Relaxed structures from a DFT study of C2 adsorbed on Si-terminated CoSi2(111) precovered with 16.1 Si per nm²

They can include metastable forms and reference structures, such as a clean host or a free molecule. Learned potentials proposed many of the starting structures, and made any amorphous part.

A slab (C2Co36Si90), relaxed in rev-vdW-DF2 with the first 54 atoms held:
128
Lattice="11.3475 0 0 -5.6737 9.8272 0 0 0 27.5" pbc="T T F"
Si 0 2.184 6
Si 3.783 2.184 6
Si 7.565 2.184 6
Si -1.891 5.46 6
Si 1.891 5.46 6
Si 5.674 5.46 6
Si -3.782 8.735 6
Si 0 8.735 6
Si 3.783 8.735 6
Co 1.891 1.092 6.772
Co 5.674 1.092 6.772
Co 9.456 1.092 6.772
Co 0 4.368 6.772
Co 3.783 4.368 6.772
Co 7.565 4.368 6.772
Co -1.891 7.643 6.772
Co 1.891 7.643 6.772
Co 5.674 7.643 6.772
Si 0 0 7.544
Si 3.783 0 7.544
Si 7.565 0 7.544
Si -1.891 3.276 7.544
Si 1.891 3.276 7.544
Si 5.674 3.276 7.544
Si -3.783 6.552 7.544
Si 0 6.552 7.544
Si 3.783 6.552 7.544
Si 1.891 1.092 9.088
Si 5.674 1.092 9.088
Si 9.456 1.092 9.088
Si 0 4.368 9.088
Si 3.783 4.368 9.088
Si 7.565 4.368 9.088
Si -1.891 7.643 9.088
Si 1.891 7.643 9.088
Si 5.674 7.643 9.088
Co 0 0 9.861
Co 3.783 0 9.861
Co 7.565 0 9.861
Co -1.891 3.276 9.861
Co 1.891 3.276 9.861
Co 5.674 3.276 9.861
Co -3.783 6.552 9.861
Co 0 6.552 9.861
Co 3.783 6.552 9.861
Si 0 2.184 10.633
Si 3.783 2.184 10.633
Si 7.565 2.184 10.633
Si -1.891 5.46 10.633
Si 1.891 5.46 10.633
Si 5.674 5.46 10.633
Si -3.782 8.735 10.633
Si 0 8.735 10.633
Si 3.783 8.735 10.633
Si -1.857 3.263 12.183
Si 1.919 3.26 12.183
Si 5.692 3.26 12.18
Si -3.757 6.539 12.18
Si 0.044 6.536 12.186
Si 3.789 6.535 12.184
Si -5.648 9.819 12.182
Si -1.865 9.817 12.182
Si 1.918 9.803 12.178
Co 7.59 2.159 12.922
Co -1.846 5.452 12.937
Co 5.675 5.451 12.938
Co -3.759 8.726 12.947
Co 0.028 8.723 12.945
Co 3.802 8.723 12.948
Co 0.025 2.18 12.96
Co 3.805 2.178 12.959
Co 1.912 5.428 12.993
Si 7.583 4.364 13.633
Si 1.909 1.081 13.712
Si 5.689 1.074 13.704
Si 9.479 1.074 13.703
Si -1.868 7.643 13.701
Si 1.91 7.627 13.717
Si 5.689 7.642 13.702
Si 0.02 4.356 13.759
Si 3.796 4.356 13.758
Si 7.58 2.148 15.19
Si -1.849 5.493 15.222
Si 5.664 5.493 15.221
Si -3.767 8.739 15.245
Si 0.025 8.726 15.246
Si 3.788 8.725 15.247
Si 0.036 2.167 15.254
Si 3.777 2.163 15.25
Si 1.906 5.421 15.307
Co 7.58 4.39 15.932
Co -1.866 7.652 16.049
Co 1.905 1.087 16.069
Co 5.699 1.087 16.07
Co 9.46 1.087 16.067
Co 1.905 7.619 16.053
Co 5.677 7.652 16.05
Co -0.014 4.342 16.177
Co 3.822 4.341 16.17
Si 5.729 3.267 16.545
Si 9.424 3.266 16.547
Si -3.769 6.565 16.727
Si 0.01 0 16.784
Si 1.904 3.256 16.849
Si 0.006 6.553 16.811
Si 3.801 6.551 16.811
Si -1.876 9.826 16.784
Si 1.904 9.801 16.789
Si 7.58 4.422 18.187
Si 1.908 1.078 18.393
Si 5.7 1.056 18.393
Si 9.461 1.063 18.39
Si 1.907 7.628 18.38
Si -1.879 7.651 18.373
Si 5.691 7.652 18.374
Si 0.004 4.376 18.544
Si 3.819 4.368 18.541
Si 5.8 3.25 19.354
Si 9.367 3.262 19.353
Si -3.767 6.535 19.368
Si 3.801 6.597 19.449
Si -5.654 9.818 19.431
Si -1.88 9.815 19.434
Si 1.91 9.789 19.425
Si 1.91 3.244 19.465
Si 0.013 6.602 19.455
C 6.96 3.146 20.81
C 8.211 3.147 20.811

A slab (C2Co36Si90), relaxed in rev-vdW-DF2 with the first 54 atoms held:
128
Lattice="11.3475 0 0 -5.6737 9.8272 0 0 0 27.5" pbc="T T F"
Si 0 2.184 6
Si 3.783 2.184 6
Si 7.565 2.184 6
Si -1.891 5.46 6
Si 1.891 5.46 6
Si 5.674 5.46 6
Si -3.782 8.735 6
Si 0 8.735 6
Si 3.783 8.735 6
Co 1.891 1.092 6.772
Co 5.674 1.092 6.772
Co 9.456 1.092 6.772
Co 0 4.368 6.772
Co 3.783 4.368 6.772
Co 7.565 4.368 6.772
Co -1.891 7.643 6.772
Co 1.891 7.643 6.772
Co 5.674 7.643 6.772
Si 0 0 7.544
Si 3.783 0 7.544
Si 7.565 0 7.544
Si -1.891 3.276 7.544
Si 1.891 3.276 7.544
Si 5.674 3.276 7.544
Si -3.783 6.552 7.544
Si 0 6.552 7.544
Si 3.783 6.552 7.544
Si 1.891 1.092 9.088
Si 5.674 1.092 9.088
Si 9.456 1.092 9.088
Si 0 4.368 9.088
Si 3.783 4.368 9.088
Si 7.565 4.368 9.088
Si -1.891 7.643 9.088
Si 1.891 7.643 9.088
Si 5.674 7.643 9.088
Co 0 0 9.861
Co 3.783 0 9.861
Co 7.565 0 9.861
Co -1.891 3.276 9.861
Co 1.891 3.276 9.861
Co 5.674 3.276 9.861
Co -3.783 6.552 9.861
Co 0 6.552 9.861
Co 3.783 6.552 9.861
Si 0 2.184 10.633
Si 3.783 2.184 10.633
Si 7.565 2.184 10.633
Si -1.891 5.46 10.633
Si 1.891 5.46 10.633
Si 5.674 5.46 10.633
Si -3.782 8.735 10.633
Si 0 8.735 10.633
Si 3.783 8.735 10.633
Si -1.861 3.261 12.185
Si 1.909 3.259 12.184
Si 5.691 3.259 12.179
Si -3.745 6.547 12.185
Si 0.022 6.537 12.18
Si 3.799 6.536 12.179
Si -5.648 9.822 12.186
Si -1.873 9.816 12.178
Si 1.916 9.816 12.184
Co 3.793 2.168 12.95
Co 7.583 2.174 12.939
Co 1.902 5.442 12.948
Co 5.696 5.449 12.918
Co 0.02 8.726 12.933
Co 3.803 8.722 12.94
Co 0.026 2.177 12.98
Co -1.857 5.44 12.966
Co -3.762 8.74 12.967
Si 5.684 1.083 13.699
Si 9.467 1.082 13.704
Si 3.801 4.36 13.688
Si 7.577 4.364 13.694
Si -1.871 7.637 13.712
Si 1.904 7.63 13.698
Si 5.691 7.629 13.695
Si 1.912 1.09 13.755
Si 0.025 4.359 13.755
Si 3.793 2.179 15.246
Si 7.573 2.192 15.228
Si 1.902 5.45 15.246
Si 5.697 5.459 15.2
Si 0.011 8.727 15.221
Si 3.804 8.714 15.229
Si 0.036 2.191 15.277
Si -1.855 5.455 15.262
Si -3.757 8.746 15.264
Co 5.697 1.084 16.036
Co 9.462 1.081 15.994
Co 3.82 4.377 16.009
Co 7.566 4.404 16.036
Co 1.904 7.646 16.036
Co 5.712 7.606 16.039
Co -1.858 7.65 16.064
Co 1.911 1.109 16.152
Co 0.035 4.355 16.152
Si 5.66 9.81 16.65
Si 5.704 3.265 16.747
Si 9.444 3.256 16.653
Si 3.796 6.566 16.75
Si 1.895 9.818 16.708
Si 3.803 0.001 16.758
Si -3.754 6.559 16.753
Si 0.017 6.55 16.761
Si 1.981 3.319 16.872
Si 5.53 1.02 18.32
Si 3.95 4.452 18.272
Si 1.764 7.538 18.317
Si 7.493 4.378 18.372
Si -1.974 7.584 18.379
Si 5.66 7.554 18.376
Si 1.895 1.36 18.499
Si 0.242 4.223 18.503
Si 8.329 0.426 18.956
Si 8.987 2.659 18.965
Si 4.919 9.714 18.957
C 0.152 1.466 19.215
C -0.538 2.661 19.217
Si 5.64 3.204 19.411
Si -0.1 6.414 19.395
Si 3.714 6.541 19.414
Si -2.052 9.797 19.382
Si 2.295 3.501 19.549
Si 7.514 6.503 19.49
Si 0.764 9.164 19.81
